Relaxed structures: MgCl2 on ZrS2

In the stack, the two sheets are strained by up to about 3% to share a cell.

The stack (Cl14Mg7S14Zr7), relaxed in r2SCAN+rVV10:
42
Lattice="9.6553 0 0 -4.8277 8.3618 0 0 0 22.9729" pbc="T T F"
S 4.138 0.794 6.987
S 0.69 1.991 6.987
S 6.898 3.187 6.987
S 3.446 4.381 6.987
S 0 5.574 6.987
S -3.448 6.768 6.987
S 2.759 7.963 6.987
Zr 0 0 8.443
Zr 6.207 1.195 8.441
Zr 2.759 2.388 8.441
Zr -0.688 3.584 8.442
Zr 5.517 4.778 8.441
Zr 2.068 5.973 8.442
Zr -1.38 7.166 8.442
S 2.071 0.395 9.898
S 8.277 1.597 9.893
S 4.825 2.786 9.885
S 1.38 3.981 9.9
S -2.072 5.177 9.898
S 4.137 6.371 9.899
S 0.693 7.566 9.894
Cl 7.895 0.561 13.236
Cl 1.688 1.767 13.231
Cl 5.14 2.959 13.246
Cl -1.067 4.148 13.233
Cl 2.38 5.347 13.231
Cl 5.829 6.543 13.229
Cl -0.385 7.738 13.238
Mg 0.314 0.173 14.596
Mg 3.758 1.371 14.604
Mg 7.203 2.555 14.593
Mg 0.995 3.75 14.603
Mg 4.447 4.954 14.595
Mg -1.758 6.14 14.595
Mg 1.691 7.335 14.597
Cl 5.828 0.966 15.964
Cl -0.38 2.16 15.965
Cl 3.067 3.358 15.965
Cl 6.517 4.55 15.963
Cl 0.311 5.745 15.964
Cl 3.759 6.939 15.964
Cl -2.449 8.133 15.965
